Relaxed surfaces of Hf2MoC3 (P-3m1)

Miller indices refer to the conventional cell with roughly a = 3.2 Å, c = 7.9 Å. A slab's termination, or an adsorbate's site, needn't be the most stable one. Unless it was free, the lattice is the bulk crystal's, which may come from another functional.

A (10-12) slab (12 C, 8 Hf and 4 Mo atoms), relaxed in r2SCAN:
24
Lattice="3.2116 0 0 0 9.6112 0 0 0 21.8975" pbc="T T F"
Hf 1.606 1.554 7.55
C 0 3.21 7.487
C 0 9.498 7.522
Hf 1.606 4.846 7.611
C 0 6.487 7.577
Mo 1.606 7.981 7.809
C 1.606 1.588 9.759
Hf 0 3.237 9.827
C 1.606 4.867 9.803
C 1.606 7.94 9.769
Hf 0 9.594 9.842
Mo 0 6.346 9.91
Mo 1.606 4.828 11.987
Hf 1.606 1.58 12.056
C 0 3.234 12.128
C 0 6.306 12.095
Hf 1.606 7.937 12.07
C 0 9.585 12.138
Mo 0 3.192 14.089
Hf 0 0.008 14.347
C 1.606 4.686 14.321
Hf 0 6.327 14.287
C 1.606 1.676 14.375
C 1.606 7.963 14.411

A (10-12) slab with O added as an adsorbate (24 C, 16 Hf, 8 Mo and 1 O atoms), relaxed in r2SCAN with the first 24 atoms held:
49
Lattice="6.4233 0 0 0 9.6112 0 0 0 21.8975" pbc="T T F"
C 0 3.21 6.237
C 3.212 3.21 6.237
Hf 1.606 1.554 6.3
Hf 4.817 1.554 6.3
C 0 6.487 6.327
C 3.212 6.487 6.327
C 0 9.498 6.272
C 3.212 9.498 6.272
Hf 1.606 4.846 6.361
Hf 4.817 4.846 6.361
Mo 1.606 7.981 6.559
Mo 4.817 7.981 6.559
C 1.606 1.588 8.509
C 4.817 1.588 8.509
C 1.606 7.94 8.519
C 4.817 7.94 8.519
Hf 0 3.237 8.577
Hf 3.212 3.237 8.577
C 1.606 4.867 8.553
C 4.817 4.867 8.553
Hf 0 9.594 8.592
Hf 3.212 9.594 8.592
Mo 0 6.346 8.66
Mo 3.212 6.346 8.66
Mo 1.556 4.824 10.734
Mo 4.871 4.839 10.725
Hf 1.6 1.564 10.848
Hf 4.819 1.569 10.813
C 0.001 6.324 10.836
C 3.211 6.291 10.825
Hf 1.604 7.939 10.825
Hf 4.819 7.94 10.819
C 0.001 3.224 10.856
C 3.204 3.246 10.873
C 3.217 9.587 10.886
C 6.417 9.589 10.889
Mo 3.249 3.248 12.822
Mo 6.373 3.248 12.828
Hf 0.007 6.34 13.036
Hf 3.206 6.324 13.014
C 4.819 1.704 13.134
C 1.6 4.706 13.066
C 4.82 4.706 13.072
C 1.607 7.919 13.102
Hf 0.004 9.592 13.142
Hf 3.212 9.587 13.141
C 1.609 1.734 13.191
C 4.818 7.986 13.17
O 1.61 0.931 14.338

A (10-12) slab with O added as an adsorbate (24 C, 16 Hf, 8 Mo and 1 O atoms), relaxed in r2SCAN with the first 24 atoms held:
49
Lattice="6.4233 0 0 0 9.6112 0 0 0 21.8975" pbc="T T F"
C 0 3.21 6.237
C 3.212 3.21 6.237
Hf 1.606 1.554 6.3
Hf 4.817 1.554 6.3
C 0 6.487 6.327
C 3.212 6.487 6.327
C 0 9.498 6.272
C 3.212 9.498 6.272
Hf 1.606 4.846 6.361
Hf 4.817 4.846 6.361
Mo 1.606 7.981 6.559
Mo 4.817 7.981 6.559
C 1.606 1.588 8.509
C 4.817 1.588 8.509
C 1.606 7.94 8.519
C 4.817 7.94 8.519
Hf 0 3.237 8.577
Hf 3.212 3.237 8.577
C 1.606 4.867 8.553
C 4.817 4.867 8.553
Hf 0 9.594 8.592
Hf 3.212 9.594 8.592
Mo 0 6.346 8.66
Mo 3.212 6.346 8.66
Mo 4.921 4.862 10.69
Hf 1.587 1.597 10.843
Hf 4.827 1.58 10.787
C 6.391 3.23 10.843
Mo 1.483 4.811 10.76
C 3.206 6.297 10.829
Hf 1.605 7.939 10.827
Hf 4.831 7.944 10.817
C 3.22 3.255 10.857
C 0.005 6.363 10.858
C 0.011 9.595 10.89
C 3.207 9.588 10.88
Mo 3.33 3.21 12.806
Mo 6.288 3.259 12.856
Hf 3.206 6.302 13.008
Hf 0.01 0.016 13.124
C 4.767 1.687 13.075
C 1.592 4.671 13.113
C 4.836 4.712 13.063
Hf 0.018 6.348 13.067
Hf 3.27 9.576 13.073
C 1.7 1.738 13.226
C 1.61 7.981 13.166
C 4.832 7.974 13.16
O 0.808 1.831 14.25

A (10-12) slab (24 C, 16 Hf and 8 Mo atoms), relaxed in HSE06+D4 with the first 24 atoms held:
48
Lattice="6.4233 0 0 0 9.6112 0 0 0 21.8975" pbc="T T F"
C 0 3.21 6.237
C 3.212 3.21 6.237
Hf 1.606 1.554 6.3
Hf 4.817 1.554 6.3
C 0 6.487 6.327
C 3.212 6.487 6.327
C 0 9.498 6.272
C 3.212 9.498 6.272
Hf 1.606 4.846 6.361
Hf 4.817 4.846 6.361
Mo 1.606 7.981 6.559
Mo 4.817 7.981 6.559
C 1.606 1.588 8.509
C 4.817 1.588 8.509
C 1.606 7.94 8.519
C 4.817 7.94 8.519
Hf 0 3.237 8.577
Hf 3.212 3.237 8.577
C 1.606 4.867 8.553
C 4.817 4.867 8.553
Hf 0 9.594 8.592
Hf 3.212 9.594 8.592
Mo 0 6.346 8.66
Mo 3.212 6.346 8.66
Mo 1.606 4.852 10.701
Mo 4.817 4.852 10.701
Hf 1.606 1.584 10.781
Hf 4.817 1.584 10.781
C 0 6.313 10.805
C 3.212 6.313 10.805
Hf 1.606 7.948 10.808
Hf 4.817 7.948 10.808
C 0 3.253 10.851
C 3.212 3.253 10.851
C 0 9.596 10.866
C 3.212 9.596 10.866
Mo 0 3.211 12.781
Mo 3.212 3.211 12.781
C 1.606 4.688 13.013
C 4.817 4.688 13.013
Hf 0 6.334 12.996
Hf 3.212 6.334 12.996
Hf 0 0.029 13.067
Hf 3.212 0.029 13.067
C 1.606 1.709 13.088
C 4.817 1.709 13.088
C 1.606 7.974 13.122
C 4.817 7.974 13.122

A (10-12) slab with O added as an adsorbate (24 C, 16 Hf, 8 Mo and 1 O atoms), relaxed in HSE06+D4 with the first 24 atoms held:
49
Lattice="6.4233 0 0 0 9.6112 0 0 0 21.8975" pbc="T T F"
C 0 3.21 6.237
C 3.212 3.21 6.237
Hf 1.606 1.554 6.3
Hf 4.817 1.554 6.3
C 0 6.487 6.327
C 3.212 6.487 6.327
C 0 9.498 6.272
C 3.212 9.498 6.272
Hf 1.606 4.846 6.361
Hf 4.817 4.846 6.361
Mo 1.606 7.981 6.559
Mo 4.817 7.981 6.559
C 1.606 1.588 8.509
C 4.817 1.588 8.509
C 1.606 7.94 8.519
C 4.817 7.94 8.519
Hf 0 3.237 8.577
Hf 3.212 3.237 8.577
C 1.606 4.867 8.553
C 4.817 4.867 8.553
Hf 0 9.594 8.592
Hf 3.212 9.594 8.592
Mo 0 6.346 8.66
Mo 3.212 6.346 8.66
Mo 1.532 4.836 10.698
Mo 4.897 4.85 10.693
Hf 1.597 1.567 10.825
Hf 4.819 1.566 10.788
C 6.421 3.235 10.827
C 0.002 6.33 10.802
C 3.207 6.276 10.787
Hf 1.602 7.938 10.8
Hf 4.819 7.941 10.799
C 3.204 3.267 10.856
C 3.215 9.588 10.863
C 6.417 9.59 10.865
Mo 3.238 3.258 12.767
Mo 6.38 3.255 12.772
C 1.6 4.701 13.008
C 4.82 4.704 13.003
Hf 0.008 6.342 12.998
Hf 3.205 6.32 12.967
C 1.607 1.745 13.145
C 4.822 1.731 13.082
C 1.607 7.923 13.073
C 4.816 7.99 13.129
Hf 0.007 9.597 13.108
Hf 3.209 9.589 13.106
O 1.612 0.945 14.284
